Relaxed crystal structures

NaRh3O6 (Cmcm), relaxed in r2SCAN:
{"group": "Cmcm", "cell": {"a": 9.126, "b": 5.292, "c": 10.961}, "sites": [["Na", "4c", 0, 0.6675, 0.25], ["Rh", "4a", 0, 0, 0], ["Rh", "8e", 0.3309, 0, 0], ["O", "8f", 0, 0.3365, 0.0856], ["O", "16h", 0.3353, 0.3306, 0.0894]]}

NaCo3O6 (Cmcm), relaxed in r2SCAN:
{"group": "Cmcm", "cell": {"a": 8.364, "b": 4.842, "c": 11.134}, "sites": [["Na", "4c", 0, 0.6632, 0.25], ["Co", "4a", 0, 0, 0], ["Co", "8e", 0.3327, 0, 0], ["O", "8f", 0, 0.3351, 0.0849], ["O", "16h", 0.3346, 0.3323, 0.0854]]}

CsRh3O6 (Cmcm), relaxed in r2SCAN:
{"group": "Cmcm", "cell": {"a": 9.183, "b": 5.303, "c": 13.886}, "sites": [["Cs", "4c", 0, 0.6648, 0.25], ["Rh", "4a", 0, 0, 0], ["Rh", "8e", 0.3327, 0, 0], ["O", "8f", 0, 0.3335, 0.0683], ["O", "16h", 0.3334, 0.3332, 0.0692]]}

CsCo3O6 (Cmcm), relaxed in r2SCAN:
{"group": "Cmcm", "cell": {"a": 8.407, "b": 4.856, "c": 14.025}, "sites": [["Cs", "4c", 0, 0.6598, 0.25], ["Co", "4a", 0, 0, 0], ["Co", "8e", 0.3332, 0, 0], ["O", "8f", 0, 0.3324, 0.0671], ["O", "16h", 0.3333, 0.3337, 0.0673]]}

Li2Co5O10 (C2/m), relaxed in r2SCAN:
{"group": "C2/m", "cell": {"a": 4.821, "b": 13.946, "c": 5.096, "beta": 109.25}, "sites": [["Li", "4h", 0, 0.3916, 0.5], ["Co", "2b", 0, 0.5, 0], ["Co", "4g", 0, 0.2993, 0], ["Co", "4g", 0, 0.0995, 0], ["O", "4i", 0.2438, 0, 0.2065], ["O", "8j", 0.2378, 0.1985, 0.198], ["O", "8j", 0.2307, 0.3998, 0.1975]]}

LiCo2O4 (P2/m), relaxed in r2SCAN:
{"group": "P2/m", "cell": {"a": 4.828, "b": 2.79, "c": 5.073, "beta": 110.17}, "sites": [["Li", "1f", 0, 0.5, 0.5], ["Co", "1a", 0, 0, 0], ["Co", "1e", 0.5, 0.5, 0], ["O", "2m", 0.7461, 0, 0.2078], ["O", "2n", 0.2356, 0.5, 0.1992]]}

LiNi3O6 (C2/m), relaxed in r2SCAN:
{"group": "C2/m", "cell": {"a": 4.915, "b": 8.282, "c": 5.166, "beta": 108.94}, "sites": [["Li", "2c", 0, 0, 0.5], ["Ni", "2b", 0, 0.5, 0], ["Ni", "4g", 0, 0.1668, 0], ["O", "4i", 0.2065, 0, 0.2085], ["O", "8j", 0.2385, 0.3354, 0.1938]]}

Co2GeO6 (P42/mnm), relaxed in r2SCAN:
{"group": "P4_2/mnm", "cell": {"a": 4.298, "c": 8.593}, "sites": [["Co", "4e", 0, 0, 0.3331], ["Ge", "2a", 0, 0, 0], ["O", "4f", 0.3082, 0.3082, 0], ["O", "8j", 0.3032, 0.3032, 0.3328]]}

CoGeO4 (I41md), relaxed in r2SCAN:
{"group": "I4_1md", "cell": {"a": 6.109, "c": 5.754}, "sites": [["Co", "4a", 0, 0, 0], ["Ge", "4a", 0, 0, 0.4953], ["O", "8b", 0, 0.3031, -0.0008], ["O", "8b", 0, 0.3056, 0.4982]]}

CoGeO4 (P-421m), relaxed in r2SCAN:
{"group": "P-42_1m", "cell": {"a": 4.318, "c": 5.753}, "sites": [["Co", "2c", 0, 0.5, 0.1208], ["Ge", "2c", 0, 0.5, 0.623], ["O", "4e", 0.3022, 0.8022, 0.1245], ["O", "4e", 0.3062, 0.8062, 0.6276]]}

NiSbO4 (I41md), relaxed in r2SCAN:
{"group": "I4_1md", "cell": {"a": 6.481, "c": 5.999}, "sites": [["Ni", "4a", 0, 0, 0], ["Sb", "4a", 0, 0, 0.5081], ["O", "8b", 0, 0.3068, 0.0111], ["O", "8b", 0, 0.3084, 0.5014]]}

CsRh3O6 (P-4), relaxed in r2SCAN:
{"group": "P-4", "cell": {"a": 9.874, "c": 6.168}, "sites": [["Cs", "4h", 0.3469, 0.3323, 0.1665], ["Rh", "2g", 0, 0.5, 0.8745], ["Rh", "2g", 0, 0.5, 0.3739], ["Rh", "4h", 0.7719, 0.0141, 0.375], ["Rh", "4h", 0.7711, 0.0109, 0.8748], ["O", "4h", 0.6758, 0.1073, 0.1243], ["O", "4h", 0.6761, 0.1046, 0.6241], ["O", "4h", 0.4034, 0.0906, 0.3772], ["O", "4h", 0.4042, 0.0943, 0.8759], ["O", "4h", 0.918, 0.1468, 0.3755], ["O", "4h", 0.9161, 0.1476, 0.8743]]}

CsRh3O6 (P41), relaxed in r2SCAN:
{"group": "P4_1", "cell": {"a": 9.92, "c": 6.163}, "sites": [["Cs", "4a", 0.3406, 0.3259, 0.125], ["Rh", "4a", 0.5, 0.9987, 0.1243], ["Rh", "4a", 0.7715, 0.0102, 0.3738], ["Rh", "4a", 0.772, 0.0127, 0.8745], ["O", "4a", 0.6758, 0.1041, 0.1234], ["O", "4a", 0.6768, 0.1041, 0.625], ["O", "4a", 0.4036, 0.0919, 0.3741], ["O", "4a", 0.4039, 0.0917, 0.8746], ["O", "4a", 0.9159, 0.1465, 0.3745], ["O", "4a", 0.9175, 0.1461, 0.8738]]}

CsRh3O6 (Cm), relaxed in r2SCAN:
{"group": "Cm", "cell": {"a": 5.288, "b": 9.187, "c": 7.217, "beta": 103.97}, "sites": [["Cs", "2a", 0.1667, 0, 0.5], ["Rh", "2a", -0.005, 0, -0.008], ["Rh", "4b", -0.0026, 0.3329, -0.0043], ["O", "2a", 0.3736, 0, 0.13], ["O", "4b", 0.3765, 0.334, 0.1327], ["O", "2a", 0.6154, 0, 0.8572], ["O", "4b", 0.6188, 0.3326, 0.8571]]}
